Relaxed surfaces of Se4Mg2SAl2 (P3m1)

Miller indices refer to the conventional cell with roughly a = 3.9 Å, c = 15.9 Å. A slab's termination, or an adsorbate's site, needn't be the most stable one. Unless it was free, the lattice is the bulk crystal's, which may come from another functional.

A (0001) slab (2 Al, 2 Mg, 1 S and 4 Se atoms), relaxed in r2SCAN+rVV10 with the first 3 atoms held:
9
Lattice="3.8438 0 0 -1.9219 3.3288 0 0 0 26.8194" pbc="T T F"
Mg 1.922 1.11 11.944
Se 0 0 13.53
Mg 0 2.219 15.133
Se 1.922 1.11 7.163
Al 0 2.219 8.23
Se 0 2.219 10.514
S 1.922 1.11 16.435
Al 1.922 1.11 18.6
Se 0 2.219 19.665

A (11-20) slab (12 Al, 12 Mg, 6 S and 24 Se atoms), relaxed in r2SCAN+rVV10 with the first 18 atoms held:
54
Lattice="6.6577 0 0 0 15.8579 0 0 0 23.9295" pbc="T T F"
Se 0 0.01 11.004
Mg 2.219 1.612 11.004
S 4.438 2.91 11.004
Al 4.438 5.077 11.004
Se 2.219 6.139 11.004
Se 4.438 9.498 11.004
Al 2.219 10.566 11.004
Se 2.219 12.848 11.004
Mg 4.438 14.282 11.004
Se 3.329 0.01 12.926
Mg 5.548 1.612 12.926
S 1.11 2.91 12.926
Al 1.11 5.077 12.926
Se 5.548 6.139 12.926
Se 1.11 9.498 12.926
Al 5.548 10.566 12.926
Se 5.548 12.848 12.926
Mg 1.11 14.282 12.926
Se 2.33 13.014 6.712
S 4.244 2.798 6.973
Se 6.653 0.039 7.08
Se 2.076 6.096 7.149
Se 4.537 9.571 7.149
Mg 4.573 14.292 7.352
Mg 2.065 1.621 7.469
Al 3.916 4.807 7.611
Al 2.751 10.961 7.581
Mg 1.14 14.272 8.881
Mg 5.518 1.603 8.955
Al 1.052 5.165 9.042
Se 5.435 6.091 9.023
Se 1.236 9.618 8.986
Al 5.598 10.478 9.028
Se 3.324 15.844 9.047
Se 5.62 12.802 9.107
S 1.002 2.969 9.185
S 4.331 2.969 14.744
Se 2.291 12.802 14.823
Al 4.381 5.165 14.887
Se 2.106 6.091 14.906
Se 4.565 9.618 14.943
Al 2.269 10.478 14.901
Se 6.653 15.844 14.883
Mg 2.189 1.603 14.974
Mg 4.469 14.272 15.048
Al 0.587 4.807 16.319
Al 6.08 10.961 16.349
Mg 5.394 1.621 16.461
Mg 1.244 14.292 16.577
Se 3.324 0.039 16.849
Se 5.404 6.096 16.78
Se 1.208 9.571 16.78
S 0.915 2.798 16.957
Se 5.658 13.014 17.218

A (01-11) slab (8 Al, 8 Mg, 4 S and 16 Se atoms), relaxed in r2SCAN+rVV10 with the first 12 atoms held:
36
Lattice="3.8438 0 0 -1.9219 16.2036 0 0 0 27.221" pbc="T T F"
Se 0 6.92 11.796
Se 1.922 0.693 11.969
Se 1.922 10.435 12.192
Mg 0 2.49 12.726
Al 1.922 6.108 13.1
S 1.922 3.988 13.545
Se 1.922 14.17 13.676
Al 1.922 11.936 14.144
Mg 0 15.801 14.467
Se 1.922 7.604 15.054
Se 0 1.377 15.227
Se 0 11.119 15.45
Se 1.922 13.235 6.601
Mg 0 14.659 7.8
Al 1.922 11.788 8.34
Se 1.922 6.27 8.552
Se 0 0.117 8.661
Se 0 10.22 8.712
Mg 1.922 1.878 9.615
Al 0 5.529 9.683
Se 0 13.411 10.233
S 0 3.341 10.253
Al 0 11.175 10.932
Mg 1.922 15.226 11.163
Mg 1.922 3.118 15.995
Al 0 6.792 16.258
S 0 4.692 16.831
Se 0 14.819 17.067
Mg 0 0.263 17.642
Al 0 12.491 17.581
Se 0 8.092 18.383
Se 1.922 1.993 18.553
Se 1.922 11.684 18.686
Al 1.922 6.776 19.088
Mg 0 3.732 19.172
S 1.922 5.07 20.321

A (01-12) slab (8 Al, 8 Mg, 4 S and 16 Se atoms), relaxed in r2SCAN+rVV10 with the first 14 atoms held:
36
Lattice="3.8438 0 0 0 17.1988 0 0 0 26.3202" pbc="T T F"
Mg 0 16.605 11.17
Se 1.922 1.298 11.579
Al 1.922 12.749 11.585
Al 1.922 6.829 11.664
Mg 0 3.205 11.982
S 1.922 4.831 12.502
Se 0 12.193 13.022
Se 1.922 8.667 13.299
Se 0 16.142 13.771
Mg 1.922 0.694 14.239
Se 0 2.586 14.648
Al 0 8.117 14.733
Al 0 14.038 14.654
Mg 1.922 4.493 15.051
Se 0 13.923 6.945
Se 1.922 6.167 7.248
Mg 1.922 15.575 7.86
Se 0 0.116 8.451
Al 0 5.649 8.477
Al 0 12.769 8.878
Mg 1.922 2.037 9.069
S 0 3.591 9.421
Se 1.922 11.345 9.596
Se 0 7.421 10.343
Se 1.922 14.779 10.482
S 0 6.157 15.659
Se 1.922 13.471 15.987
Se 0 9.766 16.596
Se 1.922 0.214 16.942
Mg 0 1.93 17.208
Al 1.922 8.602 17.541
Se 1.922 3.805 17.796
Al 1.922 15.221 17.888
Mg 0 5.589 18.132
S 1.922 7.128 19.033
Se 0 14.623 19.086
